Relaxed structures: In0.3125Ga0.6875As0.75Sb0.25/AlAs0.5Sb0.5 on InP(001)

Each layer is strained to the substrate's lattice, and an alloy is one quasirandom cell.

A superlattice of the two layers (Al24As32Ga15In9Sb16), relaxed in r2SCAN:
96
Lattice="8.3226 0 0 0 8.3226 0 0 0 35.5509" pbc="T T T"
Ga 4.198 0.075 0.636
Ga 4.091 4.055 0.6
Ga 0.06 4.164 0.573
In 8.27 8.306 0.665
As 2.196 0.034 2.019
As 2.079 4.11 2.014
Sb 6.23 4.211 2.13
As 6.105 8.276 2.162
In 2.207 6.253 3.543
In 2.109 2.044 3.674
Ga 6.089 6.35 3.658
In 6.217 1.982 3.79
Sb 8.251 6.387 5.116
As 0.031 1.9 5.267
As 4.213 6.291 5.252
As 4.134 2.055 5.357
In 8.311 4.092 6.624
Ga 4.175 4.193 6.589
Ga 0.004 0.034 6.849
Ga 4.159 8.321 6.776
As 2.095 0.003 8.209
As 6.23 0.014 8.227
Sb 2.185 4.176 8.251
Sb 6.138 4.161 8.274
Ga 2.124 1.98 9.696
Ga 6.2 1.988 9.723
Ga 6.213 6.346 9.709
Ga 2.11 6.359 9.689
As 0.006 2.112 11.032
As 0.016 6.22 11.015
As 4.157 2.008 11.133
As 4.144 6.315 11.117
Ga 0.065 4.177 12.41
Ga 4.099 4.16 12.406
Ga 4.157 8.322 12.581
In 8.311 8.313 12.598
As 2.095 4.146 13.833
Sb 6.227 4.235 13.943
As 2.188 0.018 14.014
As 6.12 8.253 14.054
In 2.12 2.127 15.549
In 2.188 6.196 15.48
Ga 6.131 6.324 15.537
In 6.206 2.012 15.609
As 0.008 2.057 17.127
As 4.25 6.253 17.122
Sb 8.24 6.261 17.07
As 4.155 2.085 17.22
Al 8.214 4.053 18.517
Al 4.277 4.185 18.504
Al 0.007 0.1 18.595
Al 4.169 8.315 18.55
As 6.245 0.031 19.948
As 2.088 0.024 19.955
As 6.248 4.13 19.987
Sb 2.08 4.164 19.985
Al 6.324 6.255 21.294
Al 6.233 2.064 21.385
Al 1.982 6.375 21.418
Al 2.098 1.972 21.473
As 4.197 2.03 22.821
As 8.296 2.046 22.787
As 8.275 6.287 22.807
Sb 4.192 6.272 22.861
Al 8.314 4.158 24.121
Al 8.224 0.015 24.232
Al 4.165 4.023 24.258
Al 4.281 0.119 24.371
Sb 2.047 0.036 25.792
As 6.299 0.053 25.776
Sb 2.033 4.113 25.794
Sb 6.285 4.13 25.799
Al 6.256 6.377 27.209
Al 6.359 1.964 27.33
Al 2.081 6.24 27.339
Al 1.945 2.068 27.459
Sb 4.196 2.03 28.862
As 8.267 2.024 28.89
Sb 4.213 6.294 28.875
Sb 8.282 6.271 28.884
Al 8.201 4.035 30.306
Al 8.306 0.101 30.439
Al 4.307 4.153 30.392
Al 4.17 0.011 30.554
Sb 2.068 4.121 31.791
As 6.28 4.115 31.849
As 6.281 0.028 31.897
As 2.035 0.051 31.861
Al 6.35 6.213 33.192
Al 1.962 6.331 33.228
Al 6.248 2.09 33.306
Al 2.081 2.003 33.375
As 4.183 2.051 34.713
As 8.305 2.142 34.697
Sb 4.159 6.242 34.681
As 8.315 6.17 34.667
